Relaxed structures from a DFT study of a neutral Bi atom on Si's site in H-covered Si(111)

They can include metastable forms and reference structures, such as a clean host or a free molecule. Learned potentials proposed many of the starting structures, and made any amorphous part.

A slab (BiH18Si107), relaxed in r2SCAN+rVV10 with the first 27 atoms held:
126
Lattice="11.5311 0 0 -5.7655 9.9862 0 0 0 32.5" pbc="T T F"
H 0 2.219 6
H 3.844 2.219 6
H 7.687 2.219 6
H -1.922 5.548 6
H 1.922 5.548 6
H 5.766 5.548 6
H -3.844 8.877 6
H 0 8.877 6
H 3.844 8.877 6
Si 0 2.219 7.49
Si 3.844 2.219 7.49
Si 7.687 2.219 7.49
Si -1.922 5.548 7.49
Si 1.922 5.548 7.49
Si 5.766 5.548 7.49
Si -3.844 8.877 7.49
Si 0 8.877 7.49
Si 3.844 8.877 7.49
Si 1.922 1.11 8.275
Si 5.766 1.11 8.275
Si 9.609 1.11 8.275
Si 0 4.438 8.275
Si 3.844 4.438 8.275
Si 7.687 4.438 8.275
Si -1.922 7.767 8.275
Si 1.922 7.767 8.275
Si 5.766 7.767 8.275
Si 1.924 1.109 10.625
Si 5.768 1.108 10.623
Si 9.611 1.108 10.624
Si 0.003 4.437 10.625
Si 3.846 4.437 10.625
Si 7.69 4.436 10.623
Si -1.919 7.766 10.625
Si 1.924 7.765 10.625
Si 5.767 7.766 10.625
Si 3.848 -0.001 11.408
Si -1.919 3.327 11.408
Si 1.925 3.327 11.411
Si 5.769 3.327 11.409
Si -3.841 6.654 11.408
Si 0.003 6.655 11.411
Si 3.847 6.655 11.411
Si -5.763 9.985 11.408
Si 1.925 9.984 11.408
Si -1.914 3.324 13.761
Si 1.93 3.325 13.764
Si 5.774 3.324 13.762
Si -3.836 6.65 13.761
Si 0.009 6.652 13.765
Si 3.851 6.652 13.764
Si -5.759 9.982 13.762
Si -1.912 9.983 13.761
Si 1.93 9.982 13.761
Si 0.009 2.214 14.545
Si 3.854 2.215 14.546
Si 7.697 2.213 14.545
Si -1.912 5.541 14.545
Si 1.931 5.542 14.55
Si 5.775 5.541 14.546
Si -3.833 8.87 14.535
Si 0.011 8.871 14.545
Si 3.852 8.871 14.546
Si 0.014 2.21 16.899
Si 3.862 2.211 16.9
Si 7.704 2.209 16.898
Si -1.907 5.536 16.899
Si 1.938 5.538 16.905
Si 5.782 5.536 16.9
Si -3.828 8.868 16.883
Si 0.018 8.869 16.899
Si 3.859 8.869 16.899
Si 1.941 1.095 17.664
Si 5.786 1.1 17.68
Si 9.628 1.099 17.68
Si 0.019 4.428 17.682
Si 3.863 4.427 17.684
Si 7.706 4.425 17.68
Si -1.906 7.758 17.665
Si 1.941 7.756 17.682
Si 5.787 7.758 17.664
Si 1.954 1.079 20.014
Si 5.797 1.094 20.032
Si 9.639 1.093 20.033
Si 0.02 4.418 20.038
Si 3.88 4.417 20.039
Si 7.716 4.419 20.032
Si -1.905 7.758 20.014
Si 1.95 7.76 20.038
Si 5.808 7.754 20.014
Si -1.894 3.305 20.817
Si 1.954 3.296 20.78
Si 5.804 3.306 20.816
Si -3.808 6.634 20.805
Si 0.024 6.644 20.777
Si 3.889 6.646 20.78
Si -5.732 9.967 20.806
Si -1.884 9.967 20.805
Si 1.956 9.974 20.817
Si 1.951 3.06 23.111
Si -0.166 6.754 23.107
Si 4.091 6.766 23.111
Si -1.89 3.303 23.167
Si 5.804 3.307 23.166
Si -3.802 6.643 23.154
Si -5.715 9.957 23.155
Si -1.889 9.957 23.154
Si 1.96 9.971 23.167
Si 0 2.154 23.949
Si 3.922 2.158 23.947
Si 7.725 2.197 23.94
Si -1.928 5.509 23.948
Si 5.858 5.511 23.947
Si -3.798 8.85 23.94
Si 0.03 8.902 23.948
Si 3.9 8.909 23.949
Bi 1.966 5.522 24.012
H 0.057 2.168 25.444
H 3.874 2.17 25.442
H 7.731 2.194 25.436
H -1.881 5.547 25.443
H 5.824 5.546 25.442
H -3.791 8.846 25.436
H 0.021 8.842 25.443
H 3.917 8.854 25.444
H 1.95 5.532 25.8

A slab (BiH18Si107), relaxed in r2SCAN+rVV10 with the first 27 atoms held:
126
Lattice="11.5311 0 0 -5.7655 9.9862 0 0 0 32.5" pbc="T T F"
H 0 2.219 6
H 3.844 2.219 6
H 7.687 2.219 6
H -1.922 5.548 6
H 1.922 5.548 6
H 5.766 5.548 6
H -3.844 8.877 6
H 0 8.877 6
H 3.844 8.877 6
Si 0 2.219 7.49
Si 3.844 2.219 7.49
Si 7.687 2.219 7.49
Si -1.922 5.548 7.49
Si 1.922 5.548 7.49
Si 5.766 5.548 7.49
Si -3.844 8.877 7.49
Si 0 8.877 7.49
Si 3.844 8.877 7.49
Si 1.922 1.11 8.275
Si 5.766 1.11 8.275
Si 9.609 1.11 8.275
Si 0 4.438 8.275
Si 3.844 4.438 8.275
Si 7.687 4.438 8.275
Si -1.922 7.767 8.275
Si 1.922 7.767 8.275
Si 5.766 7.767 8.275
Si 1.924 1.108 10.625
Si 5.768 1.108 10.625
Si 9.611 1.108 10.624
Si 0.002 4.437 10.625
Si 3.846 4.437 10.625
Si 7.689 4.436 10.624
Si -1.919 7.766 10.624
Si 1.924 7.766 10.624
Si 5.767 7.766 10.623
Si -1.919 3.327 11.409
Si 1.925 3.327 11.41
Si 5.768 3.327 11.41
Si -3.841 6.656 11.404
Si 0.003 6.656 11.409
Si 3.846 6.656 11.409
Si -5.763 9.984 11.409
Si -1.919 9.985 11.41
Si 1.925 9.984 11.411
Si -1.915 3.324 13.763
Si 1.929 3.324 13.764
Si 5.773 3.325 13.763
Si -3.836 6.653 13.755
Si 0.007 6.654 13.763
Si 3.851 6.654 13.763
Si -5.759 9.982 13.763
Si -1.915 9.982 13.763
Si 1.929 9.982 13.765
Si 0.008 2.214 14.545
Si 3.853 2.214 14.545
Si 7.696 2.215 14.547
Si -1.916 5.544 14.541
Si 1.931 5.543 14.545
Si 5.777 5.545 14.542
Si -3.835 8.868 14.542
Si 0.008 8.871 14.547
Si 3.853 8.871 14.548
Si 0.012 2.208 16.898
Si 3.859 2.21 16.899
Si 7.702 2.212 16.901
Si -1.914 5.543 16.892
Si 1.937 5.542 16.898
Si 5.788 5.546 16.894
Si -3.831 8.858 16.894
Si 0.013 8.867 16.901
Si 3.859 8.868 16.902
Si 1.94 1.092 17.664
Si 5.783 1.099 17.678
Si 9.626 1.099 17.679
Si 0.012 4.431 17.662
Si 3.868 4.431 17.664
Si 7.704 4.429 17.683
Si -1.905 7.757 17.683
Si 1.939 7.758 17.679
Si 5.783 7.757 17.682
Si 1.949 1.066 20.014
Si 5.797 1.092 20.029
Si 9.631 1.093 20.031
Si -0.002 4.439 20.012
Si 3.895 4.437 20.014
Si 7.711 4.427 20.038
Si -1.9 7.752 20.038
Si 1.947 7.756 20.031
Si 5.792 7.752 20.038
Si 1.95 3.312 20.645
Si -1.893 3.308 20.812
Si 5.799 3.304 20.809
Si -3.816 6.641 20.828
Si 0.032 6.643 20.812
Si 3.869 6.643 20.811
Si -5.741 9.971 20.811
Si -1.884 9.97 20.809
Si 1.952 9.969 20.816
Si 5.842 3.325 23.157
Si 9.605 3.327 23.162
Si -3.81 6.638 23.182
Si -0.001 6.661 23.162
Si 3.914 6.666 23.158
Si -1.88 9.922 23.157
Si 5.794 9.921 23.158
Si 1.955 9.967 23.166
Bi 1.963 3.305 23.318
Si 7.726 2.196 23.933
Si 0.039 8.854 23.933
Si 3.879 8.856 23.931
Si -1.887 5.527 23.956
Si 5.805 5.528 23.952
Si -3.806 8.852 23.952
Si -0.211 2.047 24.056
Si 4.139 2.049 24.062
Si 1.966 5.817 24.056
H 7.728 2.211 25.43
H 5.796 5.516 25.448
H 0.027 8.845 25.43
H 3.903 8.843 25.427
H -3.8 8.866 25.448
H -0.208 2.046 25.549
H -1.871 5.518 25.451
H 1.968 5.814 25.549
H 4.16 2.036 25.555

A slab (BiH18Si107), relaxed in r2SCAN+rVV10 with the first 27 atoms held:
126
Lattice="11.5311 0 0 -5.7655 9.9862 0 0 0 32.5" pbc="T T F"
H 0 2.219 6
H 3.844 2.219 6
H 7.687 2.219 6
H -1.922 5.548 6
H 1.922 5.548 6
H 5.766 5.548 6
H -3.844 8.877 6
H 0 8.877 6
H 3.844 8.877 6
Si 0 2.219 7.49
Si 3.844 2.219 7.49
Si 7.687 2.219 7.49
Si -1.922 5.548 7.49
Si 1.922 5.548 7.49
Si 5.766 5.548 7.49
Si -3.844 8.877 7.49
Si 0 8.877 7.49
Si 3.844 8.877 7.49
Si 1.922 1.11 8.275
Si 5.766 1.11 8.275
Si 9.609 1.11 8.275
Si 0 4.438 8.275
Si 3.844 4.438 8.275
Si 7.687 4.438 8.275
Si -1.922 7.767 8.275
Si 1.922 7.767 8.275
Si 5.766 7.767 8.275
Si 1.925 1.108 10.625
Si 5.769 1.108 10.625
Si 9.612 1.108 10.624
Si 0.003 4.436 10.625
Si 3.846 4.436 10.625
Si 7.69 4.434 10.623
Si -1.917 7.766 10.623
Si 1.925 7.765 10.624
Si 5.767 7.766 10.624
Si -1.917 3.326 11.41
Si 1.926 3.326 11.411
Si 5.769 3.326 11.41
Si -3.839 6.655 11.397
Si 0.005 6.655 11.41
Si 3.847 6.655 11.41
Si -5.762 9.984 11.41
Si -1.918 9.984 11.41
Si 1.926 9.984 11.411
Si -3.835 6.652 13.744
Si -1.914 3.323 13.764
Si 1.931 3.323 13.767
Si 5.775 3.323 13.764
Si 0.009 6.653 13.764
Si 3.853 6.654 13.763
Si -5.758 9.98 13.763
Si -1.912 9.98 13.764
Si 1.931 9.981 13.765
Si 0.011 2.213 14.548
Si 3.855 2.213 14.548
Si 7.698 2.212 14.548
Si -1.917 5.545 14.534
Si 1.932 5.542 14.548
Si 5.782 5.545 14.534
Si -3.833 8.864 14.534
Si 0.012 8.87 14.548
Si 3.855 8.87 14.548
Si 0.013 2.204 16.903
Si 3.871 2.203 16.903
Si 7.708 2.207 16.902
Si -1.916 5.545 16.886
Si 1.941 5.543 16.903
Si 5.8 5.542 16.885
Si -3.821 8.849 16.885
Si 0.02 8.865 16.902
Si 3.865 8.864 16.902
Si 1.945 1.081 17.646
Si 0.011 4.432 17.644
Si 3.88 4.432 17.646
Si 5.794 1.093 17.683
Si 9.629 1.093 17.686
Si 7.712 4.421 17.688
Si -1.895 7.754 17.688
Si 1.946 7.758 17.686
Si 5.789 7.754 17.688
Si 1.947 0.862 19.974
Si 5.798 1.091 20.035
Si 9.638 1.088 20.036
Si 7.721 4.421 20.044
Si -0.161 4.531 19.973
Si 4.07 4.54 19.975
Si -1.89 7.746 20.044
Si 5.804 7.745 20.044
Si 1.954 7.753 20.036
Si 5.837 3.292 20.841
Si 9.61 3.292 20.844
Si -3.804 6.634 20.835
Si 0.032 6.674 20.844
Si 3.887 6.678 20.841
Si -1.855 9.942 20.841
Si 5.769 9.938 20.841
Si 1.956 9.966 20.825
Bi 1.959 3.307 20.935
Si -1.882 3.31 23.194
Si 5.809 3.309 23.191
Si -3.802 6.633 23.185
Si 0.035 6.632 23.194
Si 3.891 6.631 23.19
Si -5.72 9.958 23.19
Si -1.883 9.958 23.191
Si 1.964 9.961 23.175
Si 1.964 3.304 23.602
Si 7.732 2.191 23.946
Si 0.046 8.851 23.946
Si 3.886 8.852 23.944
Si -1.884 5.525 23.958
Si 5.813 5.525 23.955
Si -3.8 8.846 23.955
Si -0.025 2.154 24.051
Si 3.957 2.153 24.053
Si 1.966 5.601 24.052
H 7.734 2.187 25.442
H 0.052 8.851 25.442
H 3.886 8.852 25.44
H -0.185 2.052 25.536
H 4.124 2.057 25.537
H -1.876 5.521 25.454
H 5.811 5.522 25.45
H 1.974 5.792 25.536
H -3.799 8.849 25.45

A slab (BiH18Si107), relaxed in r2SCAN+rVV10 with the first 27 atoms held:
126
Lattice="11.5311 0 0 -5.7655 9.9862 0 0 0 32.5" pbc="T T F"
H 0 2.219 6
H 3.844 2.219 6
H 7.687 2.219 6
H -1.922 5.548 6
H 1.922 5.548 6
H 5.766 5.548 6
H -3.844 8.877 6
H 0 8.877 6
H 3.844 8.877 6
Si 0 2.219 7.49
Si 3.844 2.219 7.49
Si 7.687 2.219 7.49
Si -1.922 5.548 7.49
Si 1.922 5.548 7.49
Si 5.766 5.548 7.49
Si -3.844 8.877 7.49
Si 0 8.877 7.49
Si 3.844 8.877 7.49
Si 1.922 1.11 8.275
Si 5.766 1.11 8.275
Si 9.609 1.11 8.275
Si 0 4.438 8.275
Si 3.844 4.438 8.275
Si 7.687 4.438 8.275
Si -1.922 7.767 8.275
Si 1.922 7.767 8.275
Si 5.766 7.767 8.275
Si 1.925 1.107 10.625
Si 5.768 1.108 10.626
Si 9.611 1.107 10.625
Si 0.003 4.437 10.626
Si 3.847 4.436 10.625
Si 7.689 4.436 10.625
Si -1.919 7.766 10.625
Si 1.925 7.766 10.625
Si 5.769 7.765 10.616
Si -1.919 3.326 11.409
Si 1.927 3.326 11.41
Si 5.77 3.327 11.413
Si -3.844 6.657 11.402
Si 0.004 6.656 11.409
Si 3.852 6.658 11.402
Si -5.762 9.979 11.402
Si -1.918 9.984 11.413
Si 1.926 9.984 11.413
Si -1.916 3.321 13.763
Si 1.933 3.322 13.764
Si 5.775 3.324 13.768
Si 0.01 6.656 13.763
Si 3.866 6.662 13.752
Si 7.685 6.659 13.752
Si -1.914 9.98 13.768
Si 1.931 9.981 13.768
Si 5.773 9.965 13.753
Si 0.011 2.196 14.521
Si 3.855 2.212 14.55
Si -1.924 5.549 14.52
Si 1.948 5.55 14.521
Si 7.697 2.212 14.551
Si 5.776 5.541 14.553
Si -3.832 8.871 14.553
Si 0.011 8.872 14.551
Si 3.855 8.87 14.553
Si 0.02 2.165 16.868
Si 3.868 2.205 16.903
Si 7.703 2.206 16.905
Si 5.783 5.538 16.912
Si -1.943 5.56 16.867
Si 1.979 5.558 16.868
Si -3.826 8.867 16.912
Si 0.019 8.87 16.905
Si 3.863 8.866 16.912
Si 0.021 4.426 17.426
Si 1.953 1.098 17.691
Si 5.788 1.096 17.695
Si 9.625 1.099 17.693
Si 3.869 4.417 17.691
Si 7.708 4.42 17.693
Si -1.895 7.758 17.693
Si 1.939 7.758 17.693
Si 5.787 7.754 17.699
Si 1.961 1.055 20.047
Si 5.794 1.093 20.049
Si 9.631 1.053 20.048
Si 3.91 4.431 20.047
Si 1.982 7.776 20.048
Bi 0.032 4.419 20.062
Si 7.684 4.432 20.05
Si 5.798 7.748 20.053
Si -1.919 7.773 20.05
Si 5.8 3.304 20.848
Si -3.811 6.638 20.849
Si 3.882 6.64 20.846
Si -5.731 9.962 20.846
Si -1.884 9.969 20.848
Si 1.95 9.97 20.846
Si 9.435 3.179 20.948
Si 0.042 6.883 20.948
Si 2.168 3.187 20.953
Si 5.806 3.305 23.204
Si -3.809 6.638 23.199
Si 3.89 6.638 23.196
Si -5.725 9.956 23.196
Si -1.881 9.963 23.204
Si 1.961 9.963 23.201
Si 1.989 3.29 23.282
Si 9.623 3.289 23.277
Si 0.042 6.665 23.277
Si 0.043 2.179 23.975
Si 3.916 2.177 24.016
Si 7.701 2.179 24.014
Si -1.892 5.53 23.973
Si 1.978 5.531 23.975
Si 5.807 5.523 23.964
Si -3.801 8.853 23.964
Si 0.042 8.884 24.014
Si 3.885 8.853 23.962
H 3.981 2.14 25.509
H 7.646 2.137 25.508
H 0.045 2.163 25.472
H -1.894 5.532 25.469
H 1.993 5.537 25.471
H 5.809 5.527 25.46
H -3.804 8.85 25.46
H 3.892 8.849 25.458
H 0.05 8.953 25.508

A slab (BiH18Si107), relaxed in r2SCAN+rVV10 with the first 27 atoms held:
126
Lattice="11.5311 0 0 -5.7655 9.9862 0 0 0 32.5" pbc="T T F"
H 0 2.219 6
H 3.844 2.219 6
H 7.687 2.219 6
H -1.922 5.548 6
H 1.922 5.548 6
H 5.766 5.548 6
H -3.844 8.877 6
H 0 8.877 6
H 3.844 8.877 6
Si 0 2.219 7.49
Si 3.844 2.219 7.49
Si 7.687 2.219 7.49
Si -1.922 5.548 7.49
Si 1.922 5.548 7.49
Si 5.766 5.548 7.49
Si -3.844 8.877 7.49
Si 0 8.877 7.49
Si 3.844 8.877 7.49
Si 1.922 1.11 8.275
Si 5.766 1.11 8.275
Si 9.609 1.11 8.275
Si 0 4.438 8.275
Si 3.844 4.438 8.275
Si 7.687 4.438 8.275
Si -1.922 7.767 8.275
Si 1.922 7.767 8.275
Si 5.766 7.767 8.275
Si 1.928 1.067 10.613
Si 5.777 1.103 10.627
Si 9.611 1.104 10.628
Si 7.692 4.436 10.631
Si -0.03 4.455 10.613
Si 3.884 4.454 10.613
Si -1.918 7.764 10.631
Si 1.928 7.768 10.628
Si 5.772 7.763 10.631
Si 1.93 3.324 11.19
Si 5.781 3.315 11.421
Si 9.612 3.316 11.423
Si -3.836 6.653 11.426
Si 0.012 6.661 11.423
Si 3.849 6.661 11.423
Si -1.902 9.98 11.421
Si 1.931 9.981 11.423
Si 5.765 9.98 11.423
Bi 1.94 3.318 13.813
Si 5.823 3.331 13.777
Si 9.589 3.332 13.78
Si -3.824 6.646 13.783
Si -0.013 6.674 13.78
Si 3.894 6.677 13.778
Si -1.895 9.935 13.777
Si 5.774 9.933 13.778
Si 1.938 9.977 13.78
Si 7.709 2.201 14.582
Si -1.902 5.537 14.582
Si 5.792 5.538 14.581
Si -3.822 8.858 14.581
Si 0.026 8.867 14.582
Si 3.858 8.868 14.581
Si -0.192 2.076 14.672
Si 4.08 2.082 14.674
Si 1.95 5.786 14.672
Si 7.719 2.201 16.942
Si -1.896 5.533 16.937
Si 5.803 5.533 16.935
Si -3.812 8.852 16.935
Si 0.031 8.858 16.942
Si 3.875 8.858 16.941
Si 0.008 2.186 16.997
Si 3.899 2.187 17
Si 1.954 5.558 16.997
Si 1.957 1.079 17.725
Si 0.025 4.424 17.724
Si 3.888 4.423 17.725
Si 7.722 4.418 17.723
Si -1.887 7.747 17.723
Si 5.799 7.747 17.723
Si 5.823 1.077 17.76
Si 9.622 1.078 17.76
Si 1.955 7.771 17.76
Si 1.965 1.082 20.081
Si 5.82 1.078 20.109
Si 9.641 1.078 20.11
Si 0.041 4.414 20.079
Si 3.889 4.414 20.081
Si 7.73 4.414 20.078
Si -1.879 7.742 20.078
Si 5.809 7.742 20.078
Si 1.965 7.755 20.11
Si -1.879 3.304 20.868
Si 1.967 3.303 20.858
Si 5.813 3.304 20.87
Si -3.799 6.632 20.863
Si 0.043 6.632 20.868
Si 3.891 6.633 20.87
Si -5.721 9.957 20.87
Si -1.877 9.958 20.87
Si 1.967 9.96 20.918
Si -1.874 3.302 23.22
Si 1.97 3.301 23.211
Si 5.814 3.302 23.222
Si -3.796 6.63 23.216
Si 0.046 6.629 23.22
Si 3.894 6.629 23.222
Si -5.716 9.957 23.222
Si -1.875 9.957 23.222
Si 1.969 9.959 23.265
Si 0.05 2.192 23.977
Si 3.891 2.192 23.978
Si 7.737 2.2 23.997
Si -1.874 5.52 23.982
Si 1.971 5.518 23.977
Si 5.816 5.52 23.984
Si -3.795 8.847 23.984
Si 0.041 8.843 23.997
Si 3.9 8.844 23.997
H 0.055 2.194 25.473
H 3.888 2.194 25.474
H 7.74 2.227 25.493
H -1.877 5.522 25.478
H 1.971 5.512 25.473
H 5.822 5.522 25.479
H -3.794 8.841 25.479
H 0.019 8.827 25.493
H 3.925 8.83 25.492

A slab (BiH17Si107), relaxed in r2SCAN+rVV10 with the first 27 atoms held:
125
Lattice="11.5311 0 0 -5.7655 9.9862 0 0 0 32.5" pbc="T T F"
H 0 2.219 6
H 3.844 2.219 6
H 7.687 2.219 6
H -1.922 5.548 6
H 1.922 5.548 6
H 5.766 5.548 6
H -3.844 8.877 6
H 0 8.877 6
H 3.844 8.877 6
Si 0 2.219 7.49
Si 3.844 2.219 7.49
Si 7.687 2.219 7.49
Si -1.922 5.548 7.49
Si 1.922 5.548 7.49
Si 5.766 5.548 7.49
Si -3.844 8.877 7.49
Si 0 8.877 7.49
Si 3.844 8.877 7.49
Si 1.922 1.11 8.275
Si 5.766 1.11 8.275
Si 9.609 1.11 8.275
Si 0 4.438 8.275
Si 3.844 4.438 8.275
Si 7.687 4.438 8.275
Si -1.922 7.767 8.275
Si 1.922 7.767 8.275
Si 5.766 7.767 8.275
Si 1.922 1.109 10.624
Si 5.766 1.109 10.624
Si 9.61 1.109 10.624
Si 0.001 4.438 10.624
Si 3.844 4.438 10.624
Si 7.688 4.438 10.624
Si -1.921 7.767 10.624
Si 1.922 7.767 10.624
Si 5.766 7.767 10.624
Si 0.001 -0.001 11.411
Si 3.845 -0.001 11.41
Si 7.688 -0.001 11.41
Si -1.921 3.328 11.409
Si 1.923 3.328 11.41
Si 5.767 3.328 11.409
Si -3.843 6.657 11.411
Si 0.001 6.657 11.41
Si 3.845 6.657 11.41
Si 0.002 -0.001 13.764
Si 3.845 -0.001 13.764
Si 7.689 -0.001 13.763
Si -1.92 3.328 13.763
Si 1.923 3.328 13.764
Si 5.767 3.328 13.763
Si -3.842 6.657 13.764
Si 0.002 6.657 13.764
Si 3.845 6.657 13.764
Si 0.002 2.218 14.549
Si 3.846 2.218 14.549
Si 7.689 2.218 14.547
Si -1.92 5.546 14.549
Si 1.924 5.547 14.549
Si 5.767 5.546 14.549
Si 0.002 8.876 14.549
Si 3.845 8.876 14.549
Si -3.842 8.876 14.551
Si 0.002 2.218 16.902
Si 3.847 2.218 16.902
Si 7.69 2.218 16.9
Si -1.919 5.546 16.903
Si 1.924 5.546 16.903
Si 5.768 5.546 16.902
Si -3.841 8.875 16.905
Si 0.003 8.875 16.903
Si 3.846 8.875 16.903
Si 1.925 1.11 17.688
Si 5.769 1.108 17.687
Si 9.611 1.108 17.687
Si 0.003 4.437 17.689
Si 3.847 4.437 17.689
Si 7.69 4.436 17.687
Si -1.917 7.764 17.688
Si 1.925 7.765 17.689
Si 5.767 7.764 17.688
Si 1.926 1.113 20.041
Si 5.77 1.108 20.04
Si 9.612 1.108 20.04
Si 0.002 4.435 20.043
Si 3.849 4.435 20.042
Si 7.691 4.435 20.04
Si -1.914 7.762 20.042
Si 1.925 7.767 20.043
Si 5.765 7.762 20.041
Si -1.919 3.326 20.829
Si 1.926 3.334 20.832
Si 5.771 3.326 20.83
Si -3.839 6.655 20.821
Si 0.011 6.651 20.832
Si 3.841 6.651 20.832
Si -5.761 9.984 20.819
Si -1.918 9.984 20.821
Si 1.926 9.985 20.829
Si -1.915 3.327 23.182
Si 1.926 3.281 23.178
Si 5.768 3.328 23.182
Si -3.839 6.657 23.169
Si -0.035 6.678 23.178
Si 3.887 6.677 23.177
Si -5.758 9.982 23.167
Si -1.919 9.983 23.169
Si 1.926 9.981 23.182
Si 0.004 2.199 23.934
Si 3.85 2.201 23.936
Si 7.692 2.216 23.941
Si -1.931 5.552 23.935
Si 5.785 5.553 23.936
Si -3.838 8.874 23.934
Si -0.009 8.883 23.935
Si 3.863 8.883 23.933
Bi 1.926 5.546 24.572
H 0.013 2.201 25.43
H 3.842 2.201 25.432
H 7.693 2.216 25.437
H -1.926 5.559 25.432
H 5.78 5.559 25.432
H -3.839 8.874 25.43
H -0.012 8.876 25.432
H 3.865 8.874 25.43
